Relaxed surfaces of SrAl2O4 (P21)

Miller indices refer to the conventional cell with roughly a = 8.4 Å, b = 8.8 Å, c = 5.1 Å, beta = 93.5°. A slab's termination, or an adsorbate's site, needn't be the most stable one. Unless it was free, the lattice is the bulk crystal's, which may come from another functional.

A (100) slab (16 Al, 32 O and 8 Sr atoms), relaxed in r2SCAN+rVV10 with the first 26 atoms held:
56
Lattice="5.1539 0 0 0 8.7717 0 0 0 30.8676" pbc="T T F"
Al 3.044 1.469 12.07
O 4.003 2.937 12.214
Al 0.774 5.788 12.151
O 3.978 0.139 12.731
O 1.436 1.592 12.724
O 1.597 7.259 12.689
Al 3.342 7.284 12.912
Al 0.335 2.873 13.162
O 1.065 4.458 13.245
O 3.798 6.823 14.543
Sr 0.526 8.743 14.597
Sr 3.085 4.357 14.731
O 4.967 2.437 14.785
O 2.546 0.073 16.082
Al 3.276 7.259 16.165
Al 0.269 2.898 16.416
O 2.014 2.873 16.638
O 4.787 4.524 16.597
O 2.175 5.978 16.604
O 4.762 7.323 17.114
Al 2.837 1.402 17.176
Al 0.567 5.855 17.257
O 4.536 1.806 17.452
Sr 3.124 4.423 18.588
O 2.3 0.963 18.785
O 0.797 5.348 18.925
O 3.176 0.218 7.649
O 0.176 4.625 8.119
Al 3.692 7.477 8.14
Al 0.85 3.103 8.379
O 2.693 6.154 8.391
O 2.517 2.952 8.48
Al 3.347 1.468 8.813
Al 1.066 5.914 8.886
O 0.073 7.344 8.877
O 5.029 1.926 9.105
Sr 3.642 4.513 10.163
O 2.858 0.891 10.41
O 1.247 5.275 10.534
Sr 0.489 0.09 10.78
O 4.231 6.202 11.886
Sr 0.041 0.049 19.111
Al 2.615 1.446 20.447
O 3.627 2.89 20.525
O 3.673 5.989 20.466
Al 0.28 5.739 20.562
O 3.523 0.057 21.025
O 1.078 7.233 21.057
O 1.033 1.531 21.164
Al 2.817 7.252 21.391
Al 5.067 2.788 21.608
O 0.641 4.407 21.657
Sr 2.953 4.466 22.72
Sr 5.009 8.752 22.94
O 3.251 6.913 23.04
O 4.351 2.387 23.134

A (100) slab (16 Al, 32 O and 8 Sr atoms), relaxed in r2SCAN+rVV10 with the first 28 atoms held:
56
Lattice="5.1539 0 0 0 8.7717 0 0 0 32.3043" pbc="T T F"
Sr 3.085 4.357 12.028
O 4.967 2.437 12.082
O 2.546 0.073 13.379
Al 3.276 7.259 13.462
Al 0.269 2.898 13.713
O 2.014 2.873 13.935
O 4.787 4.524 13.894
O 2.175 5.978 13.901
O 4.762 7.323 14.411
Al 2.837 1.402 14.473
Al 0.567 5.855 14.554
O 4.536 1.806 14.749
Sr 3.124 4.423 15.885
O 2.3 0.963 16.082
O 0.797 5.348 16.222
Sr 5.127 0.037 16.419
O 3.715 6.192 17.556
Al 2.529 1.469 17.75
Al 0.26 5.788 17.831
O 3.489 2.937 17.894
O 3.464 0.139 18.411
O 0.922 1.592 18.404
O 1.083 7.259 18.369
Al 2.828 7.284 18.591
Al 4.975 2.873 18.842
O 0.551 4.458 18.925
O 3.284 6.823 20.222
Sr 0.012 8.743 20.277
O 2.897 0.585 7.99
Sr 0.186 0.026 8.193
O 4.219 6.716 9.187
Al 2.815 1.585 9.406
O 1.094 1.723 9.786
O 3.627 3.103 9.772
Al 3.129 7.589 10.238
Al 0.079 2.973 10.42
Al 0.148 6.168 10.426
O 1.43 7.338 10.432
O 3.634 0.436 10.525
O 0.698 4.591 10.76
O 3.969 6.776 11.765
Sr 0.434 0.19 12.022
Sr 2.663 4.576 20.282
O 4.282 2.39 20.539
O 2.399 0.205 21.545
O 4.617 4.822 21.779
Al 2.949 1.782 21.879
O 1.667 2.952 21.872
Al 3.018 7.359 21.884
Al 5.122 3.203 22.066
O 2.003 6.109 22.518
O 4.624 7.489 22.532
Al 0.282 5.97 22.898
O 4.032 2.33 23.117
Sr 2.911 4.412 24.111
O 0.2 4.971 24.314

A (20-1) slab (32 Al, 64 O and 16 Sr atoms), relaxed in r2SCAN+rVV10 with the first 44 atoms held:
112
Lattice="8.7717 0 0 0 12.8911 0 0 0 28.2296" pbc="T T F"
Sr 0.029 5.503 11.658
O 8.699 3.003 11.843
Al 7.303 9.149 11.863
O 3.423 11.459 11.897
O 8.633 8.01 11.969
O 6.965 0.601 12.097
Al 1.513 2.395 12.254
O 5.835 8.327 12.378
O 1.449 0.649 12.501
Al 5.899 6.581 12.624
O 2.579 8.375 12.782
O 4.247 0.966 12.91
O 4.313 5.973 13.035
O 7.809 10.407 12.981
Al 2.917 12.718 13.015
Sr 4.414 3.472 13.22
Al 5.873 0.6 13.46
O 7.18 6.03 13.672
Al 2.983 6.905 13.677
Sr 4.349 9.91 13.666
O 1.949 3.053 13.827
O 1.513 5.93 13.803
O 6.335 2.007 14.403
O 5.899 12.021 14.426
Sr 8.735 8.041 14.563
Al 7.369 11.046 14.552
O 2.794 11.921 14.557
Al 1.487 4.46 14.769
Sr 0.029 1.588 15.009
Al 7.303 5.234 15.215
O 3.423 7.544 15.249
O 8.699 11.978 15.194
O 8.633 4.094 15.32
O 6.965 9.576 15.448
Al 1.513 11.37 15.606
O 5.835 4.411 15.729
O 1.449 9.624 15.852
Al 5.899 2.665 15.975
O 2.579 4.459 16.133
O 7.809 6.492 16.332
O 4.247 9.941 16.261
O 4.313 2.057 16.387
Al 2.917 8.802 16.366
Sr 4.414 12.448 16.572
O 8.753 0.837 7.451
Sr 8.683 3.401 7.767
O 1.812 7.594 7.821
O 7.391 11.199 8.074
Al 7.497 0.031 8.387
O 6.179 7.744 8.409
Sr 8.506 9.045 8.358
O 2.127 2.232 8.67
O 6.913 4.712 8.689
Al 1.177 0.812 8.812
Sr 3.916 8.093 8.922
Al 1.36 6.495 9.047
O 1.318 4.737 9.1
O 4.174 4.312 9.248
Al 6.893 6.431 9.207
O 5.94 12.852 9.2
Al 6.035 11.02 9.294
O 4.354 10.491 9.373
O 8.504 6.875 9.518
Al 2.625 3.68 9.564
O 2.09 12.423 9.56
O 8.402 0.986 9.845
Al 5.726 4.309 9.933
Sr 4.22 1.083 10.333
Al 2.912 10.996 10.256
O 1.63 9.784 10.383
O 7.072 10.131 10.424
O 2.188 6.944 10.534
O 6.046 2.837 10.806
O 6.228 5.818 10.913
Al 7.511 1.925 11.147
O 2.757 3.021 11.211
Al 1.543 8.328 11.4
Sr 0.019 11.853 11.375
Al 5.929 9.623 16.83
Sr 4.405 6.098 16.854
O 7.143 2.039 17.019
Al 3.125 3.135 17.083
O 1.842 12.133 17.317
O 1.66 2.223 17.423
O 6.574 11.007 17.696
O 2.686 7.82 17.806
O 6.016 8.167 17.846
Sr 8.606 3.977 17.896
Al 7.298 6.955 17.973
Al 1.341 0.751 18.297
O 4.016 4.074 18.385
Al 7.011 1.38 18.665
O 6.476 5.528 18.669
O 4.118 11.076 18.712
Al 1.65 6.931 18.936
O 8.74 7.46 18.857
O 8.56 0.748 18.982
O 1.554 5.1 19.03
Al 2.508 11.52 19.022
O 5.704 0.323 19.13
Al 5.746 11.456 19.182
Sr 8.302 9.859 19.308
Al 5.563 4.248 19.417
O 2.527 0.348 19.541
O 6.513 2.828 19.56
Al 3.111 5.029 19.842
O 1.793 10.207 19.82
Sr 4.12 8.906 19.871
O 3.005 6.752 20.156
O 6.198 10.357 20.408
Sr 4.297 1.659 20.463
O 4.367 4.223 20.779

A (100) slab (16 Al, 32 O and 8 Sr atoms), relaxed in r2SCAN+rVV10 with the first 27 atoms held:
56
Lattice="5.1539 0 0 0 8.7717 0 0 0 31.0283" pbc="T T F"
O 3.798 6.823 12.037
Sr 0.526 8.743 12.091
Sr 3.085 4.357 12.225
O 4.967 2.437 12.28
O 2.546 0.073 13.577
Al 3.276 7.259 13.66
Al 0.269 2.898 13.91
O 2.014 2.873 14.133
O 4.787 4.524 14.091
O 2.175 5.978 14.098
O 4.762 7.323 14.608
Al 2.837 1.402 14.671
Al 0.567 5.855 14.752
O 4.536 1.806 14.946
Sr 3.124 4.423 16.082
O 2.3 0.963 16.28
O 0.797 5.348 16.419
Sr 5.127 0.037 16.617
O 3.715 6.192 17.753
Al 2.529 1.469 17.947
Al 0.26 5.788 18.028
O 3.489 2.937 18.091
O 3.464 0.139 18.608
O 0.922 1.592 18.601
O 1.083 7.259 18.566
Al 2.828 7.284 18.789
Al 4.975 2.873 19.039
O 2.801 1.155 7.85
Sr 3.478 4.352 7.876
O 1.245 5.089 7.962
Sr 0.634 0.094 8.346
O 4.236 6.159 9.346
Al 3.076 1.478 9.523
Al 0.801 5.704 9.518
O 4.037 2.944 9.758
O 1.62 7.226 10.049
O 4.01 0.12 10.182
O 1.469 1.578 10.259
Al 3.361 7.264 10.379
Al 0.379 2.888 10.683
O 1.094 4.477 10.76
O 0.52 4.464 19.154
O 3.416 6.801 20.354
Sr 2.711 4.493 20.521
Sr 0.11 8.73 20.471
O 4.268 2.4 20.672
O 2.299 0.123 21.637
O 1.681 2.813 21.918
Al 2.953 7.33 21.98
Al 2.939 1.654 22.061
Al 0 2.919 22.252
O 4.598 4.551 22.391
O 1.878 6.072 22.455
Al 0.224 5.999 22.719
O 4.509 7.438 22.73
O 4.247 1.776 23.149

A (100) slab (24 Al, 48 O and 12 Sr atoms), relaxed in r2SCAN+rVV10 with the first 35 atoms held:
84
Lattice="5.1539 0 0 0 8.7717 0 0 0 39.2501" pbc="T T F"
O 3.798 6.823 14.543
Sr 0.526 8.743 14.597
Sr 3.085 4.357 14.731
O 4.967 2.437 14.785
O 2.546 0.073 16.082
Al 3.276 7.259 16.165
Al 0.269 2.898 16.416
O 2.014 2.873 16.638
O 4.787 4.524 16.597
O 2.175 5.978 16.604
O 4.762 7.323 17.114
Al 2.837 1.402 17.176
Al 0.567 5.855 17.257
O 4.536 1.806 17.452
Sr 3.124 4.423 18.588
O 2.3 0.963 18.785
O 0.797 5.348 18.925
Sr 5.127 0.037 19.122
O 3.715 6.192 20.259
Al 2.529 1.469 20.453
Al 0.26 5.788 20.534
O 3.489 2.937 20.597
O 3.464 0.139 21.114
O 0.922 1.592 21.107
O 1.083 7.259 21.072
Al 2.828 7.284 21.294
Al 4.975 2.873 21.545
O 0.551 4.458 21.628
O 3.284 6.823 22.925
Sr 0.012 8.743 22.98
Sr 2.571 4.357 23.113
O 4.453 2.437 23.168
O 2.032 0.073 24.465
Al 2.761 7.259 24.548
Al 4.909 2.898 24.798
O 3.176 0.207 7.65
O 0.18 4.61 8.101
Al 3.689 7.468 8.151
Al 0.858 3.093 8.381
O 2.689 6.145 8.406
O 2.525 2.938 8.494
Al 3.359 1.454 8.815
Al 1.06 5.896 8.885
O 0.069 7.327 8.888
O 5.042 1.907 9.096
Sr 3.642 4.511 10.157
O 2.89 0.859 10.413
O 1.224 5.229 10.528
Sr 0.498 0.084 10.785
O 4.227 6.211 11.882
Al 3.063 1.47 12.065
Al 0.762 5.771 12.138
O 4.018 2.939 12.186
O 1.6 7.251 12.646
O 1.446 1.613 12.698
O 3.979 0.153 12.775
Al 3.34 7.293 12.915
Al 0.335 2.883 13.159
O 1.055 4.471 13.269
O 1.506 2.88 25.001
O 4.269 4.522 24.981
O 1.657 5.987 25.016
Al 2.333 1.411 25.544
O 4.237 7.318 25.513
Al 0.042 5.85 25.658
O 4.035 1.792 25.817
Sr 2.61 4.395 26.981
O 1.787 1.023 27.156
O 0.214 5.336 27.332
Sr 4.691 0.058 27.492
Al 2.099 1.451 28.831
O 3.118 2.888 28.921
O 3.119 5.961 28.889
Al 4.886 5.736 28.971
O 2.993 0.045 29.39
O 0.534 7.236 29.445
O 0.519 1.534 29.554
Al 2.274 7.252 29.784
Al 4.551 2.787 30.009
O 0.112 4.412 30.071
Sr 2.433 4.472 31.111
Sr 4.474 8.748 31.326
O 2.703 6.932 31.437
O 3.828 2.376 31.528
